Relaxed surfaces of Te5Ca6As2Mg2 (R-3m)

Miller indices refer to the conventional cell with roughly a = 4.4 Å, c = 76.4 Å. A slab's termination, or an adsorbate's site, needn't be the most stable one. Unless it was free, the lattice is the bulk crystal's, which may come from another functional.

A (1 0 -1 13) slab (8 As, 24 Ca, 8 Mg and 20 Te atoms), relaxed in r2SCAN+rVV10:
60
Lattice="4.4307 0 0 -2.2153 30.4407 0 0 0 26.7685" pbc="T T F"
Mg 0 11.492 7.95
Te 2.215 17.22 8.114
As 2.215 12.839 8.214
Te 2.215 21.721 8.21
Ca 0 15.016 8.379
Ca 0 19.469 8.353
Te 2.215 26.225 8.392
Ca 0 23.968 8.515
Te 0 0.288 8.575
Ca 0 28.47 8.697
Te 0 4.797 8.756
Ca 2.215 2.537 8.879
Ca 2.215 7.055 9.077
As 0 9.191 9.128
Mg 2.215 10.507 9.799
Mg 2.215 13.513 10.787
As 0 14.909 11.348
Ca 2.215 17.087 11.345
Te 0 19.341 11.429
Ca 2.215 21.597 11.42
Te 0 23.839 11.61
Ca 2.215 26.092 11.6
Ca 0 0.15 11.78
Te 0 28.336 11.795
Te 2.215 2.393 11.977
Ca 0 4.649 11.96
Te 2.215 6.884 12.172
Ca 0 9.146 12.191
As 2.215 11.304 12.343
Mg 0 12.662 12.892
Mg 0 15.683 13.877
As 2.215 17.041 14.425
Ca 0 19.199 14.578
Te 2.215 21.461 14.596
Ca 0 23.696 14.808
Te 2.215 25.952 14.791
Te 0 0.009 14.974
Ca 0 28.195 14.989
Ca 2.215 2.253 15.168
Te 0 4.506 15.159
Ca 2.215 6.748 15.348
Te 0 9.004 15.34
Ca 2.215 11.258 15.423
As 0 13.435 15.42
Mg 2.215 14.832 15.981
Mg 2.215 17.837 16.97
As 0 19.154 17.641
Ca 2.215 21.29 17.692
Ca 2.215 25.808 17.89
Te 0 23.548 18.012
Ca 2.215 30.316 18.071
Te 0 28.057 18.193
Ca 0 4.377 18.254
Te 2.215 2.12 18.376
Ca 0 8.875 18.415
Ca 0 13.329 18.389
Te 2.215 6.624 18.559
As 2.215 15.506 18.555
Te 2.215 11.125 18.654
Mg 0 16.852 18.818

A (1 0 -1 16) slab (16 As, 48 Ca, 16 Mg and 40 Te atoms), relaxed in r2SCAN+rVV10 with the first 38 atoms held:
120
Lattice="8.8613 0 0 0 32.695 0 0 0 26.9899" pbc="T T F"
Ca 0 23.881 11.304
Ca 4.431 23.881 11.304
As 2.215 21.719 11.399
As 6.646 21.719 11.399
As 0 18.181 12.598
As 4.431 18.181 12.598
Ca 2.215 16.019 12.694
Ca 6.646 16.019 12.694
Te 0 13.776 12.854
Te 4.431 13.776 12.854
Ca 2.215 11.533 13.014
Ca 6.646 11.533 13.014
Mg 2.215 19.611 13.09
Mg 6.646 19.611 13.09
Te 0 9.29 13.174
Te 4.431 9.29 13.174
Ca 2.215 7.047 13.335
Ca 6.646 7.047 13.335
Te 0 4.803 13.495
Te 4.431 4.803 13.495
Ca 2.215 2.56 13.655
Ca 6.646 2.56 13.655
Te 0 0.317 13.816
Te 4.431 0.317 13.816
Mg 2.215 22.69 13.9
Mg 6.646 22.69 13.9
Ca 2.215 30.768 13.976
Ca 6.646 30.768 13.976
Te 0 28.526 14.136
Te 4.431 28.526 14.136
Ca 2.215 26.283 14.296
Ca 6.646 26.283 14.296
As 0 24.121 14.392
As 4.431 24.121 14.392
As 2.215 20.583 15.591
As 6.646 20.583 15.591
Ca 0 18.421 15.686
Ca 4.431 18.421 15.686
Te 0 32.35 7.282
Te 0 27.893 7.737
Te 4.431 28.2 7.655
Ca 1.977 30.176 7.755
Ca 6.884 30.176 7.755
Te 4.431 23.649 8.027
Te 0 23.668 8.049
Ca 2.265 25.851 8.085
Ca 6.596 25.851 8.085
Mg 2.217 17.976 8.263
Mg 6.644 17.976 8.263
As 0 19.347 8.419
As 4.431 19.355 8.417
Ca 2.201 21.503 8.432
Ca 6.66 21.503 8.432
As 2.217 15.777 9.623
As 6.645 15.777 9.623
Te 2.213 11.37 9.767
Te 6.648 11.37 9.767
Ca 0 13.622 9.772
Ca 4.431 13.622 9.767
Te 2.207 6.883 10.085
Te 6.654 6.883 10.085
Ca 0 9.125 10.08
Ca 4.431 9.124 10.107
Mg 0 17.141 10.162
Mg 4.431 17.144 10.162
Ca 0 0.245 10.352
Te 2.238 2.439 10.434
Te 6.624 2.439 10.434
Ca 0 4.654 10.406
Ca 4.431 4.678 10.409
Ca 4.431 0.304 10.779
Te 2.247 30.641 10.785
Te 6.614 30.641 10.785
Mg 0 20.266 10.924
Mg 4.431 20.267 10.922
Ca 4.431 28.389 10.924
Ca 0 28.369 10.965
Te 2.224 26.128 11.148
Te 6.637 26.128 11.148
Te 2.206 16.174 15.842
Te 6.655 16.174 15.842
Ca 4.431 13.933 16.025
Ca 0 13.913 16.066
Mg 0 22.034 16.068
Mg 4.431 22.036 16.066
Ca 0 9.303 16.211
Te 2.183 11.661 16.204
Te 6.678 11.661 16.204
Ca 0 4.928 16.581
Ca 4.431 4.953 16.584
Te 2.193 7.167 16.556
Te 6.668 7.167 16.556
Ca 4.431 9.361 16.638
Mg 0 25.158 16.828
Mg 4.431 25.161 16.828
Ca 0 0.483 16.883
Ca 4.431 0.482 16.91
Te 2.223 2.723 16.905
Te 6.638 2.723 16.905
Ca 0 28.68 17.223
Ca 4.431 28.679 17.217
Te 2.218 30.932 17.223
Te 6.644 30.932 17.223
As 2.214 26.524 17.367
As 6.647 26.524 17.367
Ca 2.229 20.799 18.558
Ca 6.632 20.799 18.558
As 0 22.947 18.572
As 4.431 22.954 18.571
Mg 2.213 24.325 18.727
Mg 6.648 24.325 18.727
Ca 2.166 16.451 18.905
Ca 6.696 16.451 18.905
Te 4.431 18.634 18.941
Te 0 18.653 18.963
Ca 2.454 12.126 19.235
Ca 6.408 12.126 19.235
Te 0 14.102 19.335
Te 4.431 14.409 19.253
Te 4.431 9.951 19.708

A (1 0 -1 10) slab (12 As, 36 Ca, 12 Mg and 30 Te atoms), relaxed in r2SCAN+rVV10:
90
Lattice="8.8613 0 0 0 28.5265 0 0 0 25.3093" pbc="T T F"
Te 8.86 0.37 7.219
Ca 1.979 2.49 7.918
Ca 6.884 2.491 7.939
Te 4.429 4.459 8.015
Te 0.006 4.761 8.14
Ca 6.6 6.808 8.601
Mg 0 15.643 8.631
Mg 4.43 15.638 8.628
Ca 2.263 6.781 8.736
Te 0.005 8.97 8.806
Te 4.426 8.988 8.803
As 2.217 16.95 9.014
As 6.645 16.949 9.014
Ca 2.201 11.177 9.307
Ca 6.66 11.174 9.309
Ca -0.001 19.102 9.407
Ca 4.432 19.103 9.406
Te 2.212 21.31 9.419
Te 6.65 21.311 9.422
As 0 13.248 9.604
As 4.43 13.24 9.599
Ca 0.003 23.52 9.907
Ca 4.428 23.497 9.916
Te 2.239 25.727 10.118
Te 6.624 25.719 10.1
Ca 8.856 27.959 10.18
Mg 2.218 14.485 10.376
Mg 6.643 14.484 10.375
Ca 4.44 27.845 10.665
Te 2.253 1.673 10.888
Te 6.61 1.677 10.899
Ca 4.423 3.941 11.226
Ca 0.013 3.963 11.283
Te 6.634 6.182 11.612
Mg 2.215 17.365 11.638
Mg 6.646 17.365 11.637
Te 2.228 6.152 11.778
Ca 0.015 8.416 12.01
Ca 4.416 8.424 12.032
Te 6.647 10.64 12.343
As 0 18.676 12.336
As 4.431 18.676 12.336
Te 2.214 10.645 12.353
Ca 2.218 20.81 12.621
Ca 6.644 20.813 12.623
Ca 4.433 12.875 12.686
Ca 8.859 12.877 12.689
As 2.216 15.012 12.973
As 6.646 15.012 12.973
Te 0.001 23.042 12.957
Te 4.429 23.048 12.966
Ca 2.201 25.272 13.299
Ca 6.66 25.264 13.277
Te 8.849 27.536 13.531
Mg 0 16.322 13.672
Mg 4.431 16.322 13.672
Te 4.442 27.506 13.698
Ca 2.203 1.198 14.026
Ca 6.654 1.22 14.084
Te 4.466 3.484 14.411
Te 8.824 3.488 14.421
Ca 6.636 5.843 14.644
Mg 4.433 19.204 14.934
Mg 8.859 19.203 14.933
Ca 2.221 5.729 15.129
Te 4.453 7.969 15.21
Te 8.838 7.961 15.191
Ca 2.212 10.168 15.403
Ca 6.648 10.191 15.394
As 2.215 20.439 15.705
As 6.646 20.447 15.71
Te 0.004 12.377 15.89
Te 4.426 12.376 15.888
Ca 2.216 14.586 15.903
Ca 6.645 14.585 15.904
Ca 0.014 22.511 16.002
Ca 4.416 22.514 16.001
As 4.432 16.739 16.295
As 8.86 16.738 16.295
Te 2.21 24.717 16.503
Te 6.651 24.7 16.506
Ca 8.814 26.907 16.574
Mg 2.215 18.045 16.678
Mg 6.646 18.05 16.682
Ca 4.476 26.879 16.708
Te 2.21 0.4 17.169
Te 6.647 0.702 17.295
Ca 0.236 2.671 17.391
Ca 4.192 2.67 17.37
Te 2.217 4.791 18.09
